Relaxed crystal structures

Zr10Hg3Sb3 (P-62m), relaxed in r2SCAN:
{"group": "P-62m", "cell": {"a": 8.442, "c": 5.799}, "sites": [["Zr", "3f", 0.2436, 0, 0], ["Zr", "3g", 0.7555, 0, 0.5], ["Zr", "4h", "1/3", "2/3", 0.2485], ["Hg", "3f", 0.6092, 0, 0], ["Sb", "3g", 0.3898, 0, 0.5]]}

Zr7Ir2Te2 (Imm2), relaxed in r2SCAN:
{"group": "Imm2", "cell": {"a": 3.666, "b": 14.723, "c": 9.055}, "sites": [["Zr", "2a", 0, 0, 0], ["Zr", "4d", 0, 0.1323, 0.4259], ["Zr", "4d", 0, 0.3193, 0.6338], ["Zr", "4d", 0, 0.3495, 0.2645], ["Ir", "4d", 0, 0.2365, 0.9402], ["Te", "2a", 0, 0, 0.6724], ["Te", "2b", 0, 0.5, 0.7683]]}

Zr7Ir2Te2 (Imm2), no spin, relaxed in r2SCAN:
{"group": "Imm2", "cell": {"a": 3.67, "b": 14.716, "c": 9.054}, "sites": [["Zr", "2a", 0, 0, 0], ["Zr", "4d", 0, 0.1323, 0.4248], ["Zr", "4d", 0, 0.3192, 0.6325], ["Zr", "4d", 0, 0.3494, 0.2635], ["Ir", "4d", 0, 0.2366, 0.9391], ["Te", "2a", 0, 0, 0.672], ["Te", "2b", 0, 0.5, 0.7675]]}
